Relaxed structures: P6/mmm YCu5(11-21) on F-43m CdTe(110)

3 cells of YCu5(11-21) on 4 of CdTe(110), with [11-2-6] along [1-10]; the film is strained by +0.6% and −2.3% in the plane and +1.0% along its normal. The learned potential PET-MAD placed the film on the substrate, for up to three pairs of terminations. DFT then relaxed up to 6 Å on each side of the interface, with the rest of the substrate held and the rest of the film rigid, and the same atoms of each slab alone.

The interface (40 Cd, 90 Cu, 40 Te and 18 Y atoms), relaxed in r2SCAN+rVV10:
188
Lattice="-9.2304 0 0 -4.6152 -13.0538 0 0 0 48" pbc="T T F"
Te -9.233 -8.013 6.858
Te -4.618 -8.013 6.858
Te -9.233 -1.486 6.858
Te -4.618 -1.486 6.858
Cd -11.542 -9.321 7.665
Cd -6.927 -9.321 7.665
Cd -6.927 -2.794 7.665
Cd -2.311 -2.794 7.665
Cd -9.232 -6.595 9.278
Cd -4.616 -6.595 9.278
Cd -9.232 -0.068 9.278
Cd -4.616 -0.068 9.278
Te -11.541 -11.475 9.406
Te -6.926 -11.475 9.406
Te -6.926 -4.948 9.406
Te -2.31 -4.948 9.406
Cd -11.538 -9.79 11.669
Cd -6.923 -9.79 11.669
Te -9.23 -8.159 11.669
Te -4.615 -8.159 11.669
Cd -6.923 -3.264 11.669
Cd -2.308 -3.264 11.669
Te -9.23 -1.632 11.669
Te -4.615 -1.632 11.669
Te -11.538 -11.422 13.976
Te -6.923 -11.422 13.976
Cd -9.23 -6.527 13.976
Cd -4.615 -6.527 13.976
Te -6.923 -4.895 13.976
Te -2.308 -4.895 13.976
Cd -4.615 0 13.976
Cd 0 0 13.976
Cd -11.538 -9.79 16.284
Cd -6.923 -9.79 16.284
Te -9.23 -8.159 16.284
Te -4.615 -8.159 16.284
Cd -6.923 -3.264 16.284
Cd -2.308 -3.264 16.284
Te -9.23 -1.632 16.284
Te -4.615 -1.632 16.284
Te -11.538 -11.422 18.592
Te -6.923 -11.422 18.592
Cd -9.23 -6.527 18.592
Cd -4.615 -6.527 18.592
Te -6.923 -4.895 18.592
Te -2.308 -4.895 18.592
Cd -4.615 0 18.592
Cd 0 0 18.592
Cd -11.538 -9.79 20.899
Cd -6.923 -9.79 20.899
Te -9.23 -8.159 20.899
Te -4.615 -8.159 20.899
Cd -6.923 -3.264 20.899
Cd -2.308 -3.264 20.899
Te -9.23 -1.632 20.899
Te -4.615 -1.632 20.899
Te -11.538 -11.422 23.207
Te -6.923 -11.422 23.207
Cd -9.23 -6.527 23.207
Cd -4.615 -6.527 23.207
Te -6.923 -4.895 23.207
Te -2.308 -4.895 23.207
Cd -4.615 0 23.207
Cd 0 0 23.207
Cd -6.603 -9.503 25.175
Te -9.226 -8.38 25.203
Cd -11.701 -9.76 25.446
Cd -6.955 -3.206 25.535
Cd -2.221 -3.248 25.498
Te -4.581 -1.621 25.561
Te -9.248 -1.491 25.639
Te -4.468 -7.831 25.746
Te -7.502 -10.996 27.507
Te -11.979 -11.65 27.567
Cd -8.98 -7.12 27.594
Te -6.414 -4.704 28.039
Te -10.575 -4.568 28.01
Cd -1.789 -0.666 28.068
Cd -5.249 -0.605 28.203
Cd -5.289 -9.073 28.356
Cu -8.259 -3.569 29.641
Cu -5.913 -11.345 29.728
Y -3.767 -4.847 29.741
Cu -8.257 -12.197 29.805
Cu -10.527 -11.362 29.774
Cu -12.826 -10.515 29.783
Cu -3.572 -7.787 29.812
Cu -5.899 -7.037 29.84
Cu -10.49 -6.929 29.776
Cu -8.167 -6.246 29.811
Cu -5.964 -2.631 29.767
Cu -1.268 -2.648 29.762
Cu -3.633 -1.883 29.811
Y -8.197 -0.532 29.799
Y -8.223 -9.198 29.933
Cu -1.9 -0.501 30.842
Cu -11.135 -9.137 30.897
Cu -6.628 -4.826 31.016
Cu -4.883 -12.028 31.822
Cu -2.588 -6.911 31.842
Cu -7.198 -11.371 31.888
Cu -11.83 -11.333 31.892
Cu -9.527 -10.695 31.889
Y -4.933 -9.144 31.87
Cu -9.528 -7.656 31.943
Cu -7.207 -7.014 31.935
Cu -4.899 -6.262 31.944
Y -9.582 -4.78 31.945
Cu -4.9 -3.366 31.907
Cu -2.605 -2.667 31.892
Cu -7.243 -2.632 31.857
Cu -9.517 -1.944 31.912
Y -4.968 -0.506 31.862
Cu -7.872 -9.197 32.948
Cu -7.873 -0.445 32.939
Cu -3.224 -4.811 32.975
Cu -10.8 -12.089 34.028
Cu -8.488 -11.37 34.023
Cu -13.114 -11.336 34.012
Cu -6.182 -10.613 34.024
Y -10.782 -9.184 34.014
Cu -6.177 -7.738 34.039
Cu -3.858 -7.018 34.018
Cu -10.793 -6.285 34.03
Y -6.193 -4.811 34.021
Cu -1.579 -3.349 34.048
Cu -8.484 -2.646 34.029
Cu -3.882 -2.621 34.029
Cu -6.199 -1.908 34.016
Y -1.568 -0.464 33.984
Cu -8.477 -7.008 34.053
Cu -4.508 -9.176 35.114
Cu -9.123 -4.825 35.114
Cu -4.508 -0.474 35.114
Cu -5.14 -11.353 36.15
Cu -9.754 -11.348 36.15
Cu -9.756 -7.002 36.15
Cu -5.139 -6.997 36.15
Cu -5.14 -2.651 36.15
Cu -9.754 -2.646 36.15
Cu -7.451 -12.07 36.159
Cu -12.067 -10.633 36.16
Y -7.434 -9.175 36.169
Cu -2.836 -7.719 36.159
Cu -7.452 -6.282 36.16
Y -2.818 -4.823 36.169
Cu -7.451 -3.367 36.159
Cu -2.836 -1.931 36.16
Y -7.434 -0.472 36.169
Cu -10.416 -9.176 37.227
Cu -5.801 -4.824 37.227
Cu -1.185 -0.473 37.227
Cu -13.339 -12.097 38.246
Cu -8.725 -10.602 38.249
Cu -8.724 -7.746 38.246
Cu -4.11 -6.251 38.249
Cu -4.109 -3.394 38.246
Cu -8.725 -1.9 38.249
Cu -11.015 -11.368 38.27
Cu -6.399 -11.332 38.269
Y -4.068 -9.173 38.321
Cu -11.014 -6.98 38.269
Cu -6.4 -7.016 38.27
Y -8.683 -4.822 38.321
Cu -1.784 -2.665 38.27
Cu -6.399 -2.629 38.269
Y -4.068 -0.471 38.321
Cu -7.075 -9.175 39.338
Cu -2.46 -4.824 39.338
Cu -7.075 -0.473 39.338
Cu -7.692 -11.375 40.338
Cu -12.306 -11.325 40.338
Y -10.019 -9.173 40.349
Cu -7.691 -6.974 40.338
Cu -3.076 -7.024 40.338
Y -5.403 -4.822 40.349
Cu -7.692 -2.673 40.338
Cu -3.076 -2.623 40.338
Y -0.788 -0.471 40.349
Cu -10.001 -12.136 40.409
Cu -5.386 -10.563 40.409
Cu -5.386 -7.785 40.409
Cu -10.002 -6.212 40.409
Cu -10.001 -3.434 40.409
Cu -5.386 -1.86 40.409
Cu -3.593 -9.175 41.189
Cu -8.208 -4.824 41.189
Cu -3.593 -0.472 41.189

The strained slab of P6/mmm YCu5(11-21) alone (90 Cu and 18 Y atoms), relaxed in r2SCAN+rVV10:
108
Lattice="-9.2304 0 0 -4.6152 -13.0538 0 0 0 25.6" pbc="T T F"
Cu -8.258 -12.171 7.095
Cu -12.872 -10.499 7.095
Cu -3.643 -7.82 7.095
Cu -8.257 -6.147 7.094
Cu -8.257 -3.47 7.093
Cu -3.641 -1.793 7.093
Cu -10.532 -11.401 7.176
Cu -5.919 -11.253 7.185
Y -8.159 -9.16 7.221
Cu -5.917 -7.05 7.177
Cu -10.534 -6.902 7.185
Y -3.544 -4.808 7.222
Cu -1.3 -2.698 7.177
Cu -5.918 -2.552 7.186
Y -8.159 -0.459 7.222
Cu -11.155 -9.156 8.138
Cu -6.54 -4.805 8.138
Cu -1.924 -0.453 8.138
Cu -4.914 -12.078 9.248
Cu -11.845 -11.332 9.209
Cu -7.23 -11.333 9.212
Cu -9.533 -10.591 9.249
Y -4.91 -9.156 9.221
Cu -9.53 -7.727 9.249
Cu -7.231 -6.981 9.209
Cu -2.616 -6.982 9.212
Y -9.526 -4.805 9.221
Cu -7.232 -2.63 9.211
Cu -2.617 -2.63 9.208
Y -4.91 -0.454 9.222
Cu -4.918 -6.239 9.25
Cu -4.916 -3.376 9.251
Cu -9.535 -1.888 9.252
Cu -7.838 -9.158 10.271
Cu -3.223 -4.807 10.272
Cu -7.838 -0.456 10.271
Cu -10.8 -12.056 11.337
Cu -13.107 -11.329 11.348
Cu -6.185 -10.614 11.34
Cu -6.185 -7.705 11.337
Cu -8.492 -6.978 11.348
Cu -10.8 -6.263 11.339
Cu -1.569 -3.352 11.337
Cu -3.876 -2.626 11.349
Cu -6.185 -1.913 11.339
Cu -8.49 -11.335 11.35
Y -10.801 -9.158 11.354
Cu -3.875 -6.984 11.351
Y -6.186 -4.808 11.355
Cu -8.49 -2.633 11.351
Y -1.571 -0.455 11.355
Cu -4.52 -9.159 12.429
Cu -9.135 -4.808 12.429
Cu -4.52 -0.457 12.429
Cu -7.463 -12.053 13.474
Cu -9.766 -11.332 13.465
Cu -5.152 -11.336 13.465
Cu -12.079 -10.616 13.475
Y -7.445 -9.158 13.484
Cu -2.848 -7.702 13.474
Cu -9.767 -6.985 13.465
Cu -5.151 -6.98 13.465
Cu -7.463 -6.265 13.475
Y -2.83 -4.806 13.484
Cu -7.463 -3.35 13.474
Cu -9.766 -2.629 13.465
Cu -5.152 -2.634 13.465
Cu -2.848 -1.914 13.475
Y -7.445 -0.455 13.484
Cu -10.428 -9.159 14.542
Cu -5.812 -4.807 14.542
Cu -1.197 -0.456 14.542
Cu -13.351 -12.08 15.561
Cu -11.027 -11.351 15.585
Cu -6.411 -11.315 15.584
Cu -8.737 -10.585 15.564
Y -4.08 -9.156 15.636
Cu -8.736 -7.729 15.561
Cu -11.026 -6.963 15.584
Cu -6.411 -7 15.585
Cu -4.122 -6.234 15.564
Y -8.695 -4.805 15.636
Cu -4.12 -3.377 15.561
Cu -6.411 -2.612 15.584
Cu -1.796 -2.648 15.585
Cu -8.737 -1.883 15.564
Y -4.08 -0.454 15.636
Cu -7.087 -9.158 16.653
Cu -2.472 -4.807 16.653
Cu -7.087 -0.456 16.653
Cu -10.013 -12.119 17.724
Cu -7.703 -11.358 17.653
Cu -12.318 -11.308 17.653
Cu -5.398 -10.546 17.724
Y -10.03 -9.156 17.664
Cu -5.398 -7.768 17.724
Cu -7.703 -6.957 17.653
Cu -3.088 -7.007 17.653
Cu -10.013 -6.195 17.724
Y -5.415 -4.805 17.664
Cu -10.013 -3.417 17.724
Cu -7.703 -2.656 17.653
Cu -3.088 -2.606 17.653
Cu -5.398 -1.843 17.724
Y -0.8 -0.454 17.664
Cu -3.605 -9.158 18.504
Cu -8.22 -4.807 18.504
Cu -3.605 -0.456 18.504

The interface (40 Cd, 90 Cu, 40 Te and 18 Y atoms), relaxed in r2SCAN+rVV10:
188
Lattice="-9.2304 0 0 -4.6152 -13.0538 0 0 0 48" pbc="T T F"
Te -9.233 -8.013 7.022
Te -4.618 -8.013 7.022
Te -9.233 -1.486 7.022
Te -4.618 -1.486 7.022
Cd -11.542 -9.321 7.828
Cd -6.927 -9.321 7.828
Cd -6.927 -2.794 7.828
Cd -2.311 -2.794 7.828
Cd -9.232 -6.595 9.442
Cd -4.616 -6.595 9.442
Cd -9.232 -0.068 9.442
Cd -4.616 -0.068 9.442
Te -11.541 -11.475 9.57
Te -6.926 -11.475 9.57
Te -6.926 -4.948 9.57
Te -2.31 -4.948 9.57
Cd -11.538 -9.79 11.833
Cd -6.923 -9.79 11.833
Te -9.23 -8.159 11.833
Te -4.615 -8.159 11.833
Cd -6.923 -3.264 11.833
Cd -2.308 -3.264 11.833
Te -9.23 -1.632 11.833
Te -4.615 -1.632 11.833
Te -11.538 -11.422 14.14
Te -6.923 -11.422 14.14
Cd -9.23 -6.527 14.14
Cd -4.615 -6.527 14.14
Te -6.923 -4.895 14.14
Te -2.308 -4.895 14.14
Cd -4.615 0 14.14
Cd 0 0 14.14
Cd -11.538 -9.79 16.448
Cd -6.923 -9.79 16.448
Te -9.23 -8.159 16.448
Te -4.615 -8.159 16.448
Cd -6.923 -3.264 16.448
Cd -2.308 -3.264 16.448
Te -9.23 -1.632 16.448
Te -4.615 -1.632 16.448
Te -11.538 -11.422 18.756
Te -6.923 -11.422 18.756
Cd -9.23 -6.527 18.756
Cd -4.615 -6.527 18.756
Te -6.923 -4.895 18.756
Te -2.308 -4.895 18.756
Cd -4.615 0 18.756
Cd 0 0 18.756
Cd -11.538 -9.79 21.063
Cd -6.923 -9.79 21.063
Te -9.23 -8.159 21.063
Te -4.615 -8.159 21.063
Cd -6.923 -3.264 21.063
Cd -2.308 -3.264 21.063
Te -9.23 -1.632 21.063
Te -4.615 -1.632 21.063
Te -11.538 -11.422 23.371
Te -6.923 -11.422 23.371
Cd -9.23 -6.527 23.371
Cd -4.615 -6.527 23.371
Te -6.923 -4.895 23.371
Te -2.308 -4.895 23.371
Cd -4.615 0 23.371
Cd 0 0 23.371
Cd -11.607 -9.512 25.369
Te -9.252 -1.843 25.517
Cd -6.916 -9.763 25.597
Te -9.188 -8.114 25.637
Te -4.715 -8.069 25.729
Cd -2.476 -3.286 25.714
Cd -6.766 -3.227 25.668
Te -4.597 -1.42 25.847
Te -2.542 -5.411 27.732
Te -6.645 -5.008 27.871
Cd -9.099 -6.452 27.954
Te -6.892 -11.108 28.114
Te -11.419 -10.313 28.158
Cd -9.345 -1.2 28.183
Cd -4.401 -0.094 28.507
Cd -4.348 -7.994 28.606
Cu -12.202 -12.509 29.392
Cu -2.98 -3.602 29.434
Cu -7.67 -8.104 29.489
Cu -10.423 -5.101 30.241
Cu -5.867 -9.489 30.286
Cu -5.863 -6.644 30.326
Cu -3.512 -5.869 30.346
Cu -10.397 -11.191 30.366
Cu -12.777 -10.344 30.445
Cu -8.135 -10.276 30.407
Y -10.458 -8.168 30.396
Cu -8.157 -5.92 30.373
Y -5.815 -3.65 30.393
Cu -1.23 -2.29 30.399
Cu -3.565 -1.614 30.528
Cu -8.192 -1.457 30.5
Cu -5.876 -0.791 30.525
Y -5.773 -12.466 30.564
Cu -4.178 -8.074 31.377
Cu -8.806 -3.715 31.486
Cu -8.764 -12.47 31.561
Cu -9.47 -10.254 32.45
Cu -9.481 -5.878 32.445
Cu -4.855 -10.236 32.477
Cu -11.776 -9.513 32.544
Y -7.181 -8.084 32.473
Cu -2.531 -6.655 32.481
Cu -4.826 -5.881 32.454
Cu -7.126 -5.189 32.468
Y -2.541 -3.763 32.461
Cu -7.133 -2.269 32.527
Y -11.765 -12.406 32.585
Cu -7.149 -10.966 32.575
Cu -9.458 -1.581 32.588
Cu -4.84 -1.567 32.613
Cu -2.516 -0.856 32.611
Cu -10.07 -8.074 33.55
Cu -5.46 -12.424 33.636
Cu -5.482 -3.748 33.6
Cu -10.707 -10.238 34.647
Cu -6.095 -10.232 34.644
Cu -8.41 -9.539 34.623
Y -3.829 -8.068 34.624
Cu -8.414 -6.627 34.616
Cu -10.724 -5.912 34.626
Cu -6.101 -5.929 34.624
Cu -3.797 -5.184 34.636
Y -8.409 -3.755 34.626
Y -8.434 -12.436 34.653
Cu -13.025 -10.949 34.654
Cu -3.787 -2.313 34.667
Cu -6.116 -1.585 34.684
Cu -1.49 -1.559 34.691
Cu -8.411 -0.85 34.675
Cu -11.357 -12.44 35.733
Cu -6.742 -8.088 35.733
Cu -2.127 -3.737 35.733
Y -5.051 -12.438 36.787
Cu -9.68 -10.979 36.774
Cu -11.989 -10.265 36.777
Cu -7.374 -10.262 36.776
Cu -5.066 -9.547 36.777
Y -9.666 -8.087 36.787
Cu -5.065 -6.627 36.774
Cu -7.373 -5.914 36.777
Cu -2.759 -5.91 36.776
Cu -9.681 -5.196 36.777
Y -5.051 -3.736 36.787
Cu -9.68 -2.276 36.774
Cu -7.374 -1.559 36.776
Cu -2.758 -1.562 36.777
Cu -5.066 -0.845 36.777
Cu -8.034 -12.439 37.846
Cu -3.419 -8.088 37.846
Cu -8.034 -3.736 37.846
Y -10.931 -12.437 38.903
Cu -6.338 -11.014 38.871
Cu -8.635 -10.252 38.903
Cu -4.02 -10.273 38.904
Cu -10.954 -9.508 38.874
Y -6.316 -8.085 38.903
Cu -10.953 -6.663 38.871
Cu -8.635 -5.922 38.904
Cu -4.02 -5.901 38.903
Cu -6.339 -5.157 38.874
Y -1.7 -3.734 38.903
Cu -6.338 -2.312 38.871
Cu -4.02 -1.571 38.904
Cu -8.635 -1.55 38.903
Cu -1.724 -0.805 38.874
Cu -4.699 -12.438 39.981
Cu -9.314 -8.087 39.981
Cu -4.699 -3.736 39.981
Y -7.702 -12.437 40.919
Cu -9.945 -10.333 40.935
Cu -5.328 -10.19 40.931
Y -3.086 -8.086 40.919
Cu -5.33 -5.981 40.935
Cu -9.943 -5.839 40.931
Y -7.702 -3.735 40.919
Cu -0.714 -1.63 40.935
Cu -5.328 -1.487 40.931
Cu -12.217 -11.088 41.032
Cu -7.602 -9.436 41.029
Cu -7.602 -6.737 41.032
Cu -2.987 -5.085 41.029
Cu -2.987 -2.386 41.032
Cu -7.602 -0.734 41.029

The strained slab of P6/mmm YCu5(11-21) alone (90 Cu and 18 Y atoms), relaxed in r2SCAN+rVV10:
108
Lattice="-9.2304 0 0 -4.6152 -13.0538 0 0 0 25.6" pbc="T T F"
Cu -12.261 -12.427 7.065
Cu -7.646 -8.076 7.065
Cu -3.03 -3.724 7.066
Y -5.84 -12.426 7.929
Cu -10.462 -11.038 7.853
Cu -12.782 -10.284 7.933
Cu -8.167 -10.216 7.938
Cu -5.848 -9.467 7.858
Y -10.455 -8.076 7.929
Cu -5.847 -6.686 7.853
Cu -8.167 -5.933 7.933
Cu -3.552 -5.865 7.938
Cu -10.463 -5.116 7.859
Y -5.839 -3.724 7.929
Cu -1.232 -2.335 7.853
Cu -3.552 -1.581 7.933
Cu -8.167 -1.514 7.938
Cu -5.848 -0.765 7.858
Cu -8.778 -12.427 8.925
Cu -4.163 -8.076 8.925
Cu -8.778 -3.724 8.925
Y -11.796 -12.427 9.925
Y -7.181 -8.076 9.925
Y -2.565 -3.725 9.925
Cu -7.135 -10.998 10.026
Cu -9.463 -10.26 9.994
Cu -4.846 -10.238 9.996
Cu -11.752 -9.509 10.031
Cu -2.519 -6.647 10.026
Cu -9.461 -5.887 9.996
Cu -4.847 -5.909 9.995
Cu -7.136 -5.158 10.03
Cu -7.134 -2.296 10.026
Cu -9.462 -1.558 9.994
Cu -4.846 -1.536 9.996
Cu -2.521 -0.806 10.03
Cu -5.438 -12.428 11.055
Cu -10.053 -8.077 11.055
Cu -5.438 -3.726 11.055
Y -8.435 -12.431 12.115
Cu -13.008 -10.976 12.11
Cu -6.097 -10.257 12.128
Cu -10.711 -10.245 12.133
Cu -8.395 -9.535 12.113
Y -3.82 -8.08 12.115
Cu -8.393 -6.625 12.11
Cu -10.712 -5.906 12.128
Cu -6.096 -5.893 12.133
Cu -3.78 -5.184 12.114
Y -8.435 -3.729 12.115
Cu -3.778 -2.274 12.11
Cu -6.097 -1.555 12.128
Cu -1.481 -1.542 12.133
Cu -8.395 -0.832 12.113
Cu -11.356 -12.431 13.202
Cu -6.741 -8.079 13.202
Cu -2.126 -3.728 13.202
Cu -9.679 -10.97 14.243
Cu -11.988 -10.256 14.245
Cu -7.374 -10.253 14.244
Cu -5.065 -9.538 14.245
Cu -5.064 -6.618 14.243
Cu -7.373 -5.905 14.245
Cu -2.758 -5.901 14.244
Cu -9.681 -5.187 14.245
Cu -9.679 -2.267 14.243
Cu -7.374 -1.55 14.244
Cu -2.758 -1.553 14.245
Cu -5.065 -0.836 14.245
Y -5.05 -12.429 14.255
Y -9.665 -8.078 14.255
Y -5.05 -3.727 14.255
Cu -8.033 -12.43 15.314
Cu -3.418 -8.079 15.314
Cu -8.033 -3.727 15.314
Cu -6.337 -11.005 16.339
Cu -10.954 -9.499 16.343
Cu -10.952 -6.654 16.339
Cu -6.338 -5.148 16.343
Cu -6.337 -2.303 16.339
Cu -1.723 -0.796 16.343
Y -10.93 -12.428 16.371
Cu -4.019 -10.264 16.372
Cu -8.635 -10.243 16.372
Y -6.315 -8.076 16.371
Cu -8.634 -5.913 16.372
Cu -4.019 -5.892 16.372
Y -1.7 -3.725 16.371
Cu -4.019 -1.561 16.372
Cu -8.635 -1.541 16.372
Cu -4.699 -12.429 17.449
Cu -9.314 -8.078 17.449
Cu -4.699 -3.727 17.449
Y -7.701 -12.428 18.387
Cu -9.944 -10.324 18.403
Cu -5.327 -10.181 18.4
Y -3.086 -8.077 18.387
Cu -5.329 -5.972 18.403
Cu -9.942 -5.83 18.4
Y -7.701 -3.725 18.387
Cu -0.714 -1.621 18.403
Cu -5.327 -1.478 18.4
Cu -12.216 -11.079 18.5
Cu -7.601 -9.427 18.497
Cu -7.601 -6.728 18.5
Cu -2.986 -5.076 18.497
Cu -2.986 -2.377 18.5
Cu -7.602 -0.725 18.497
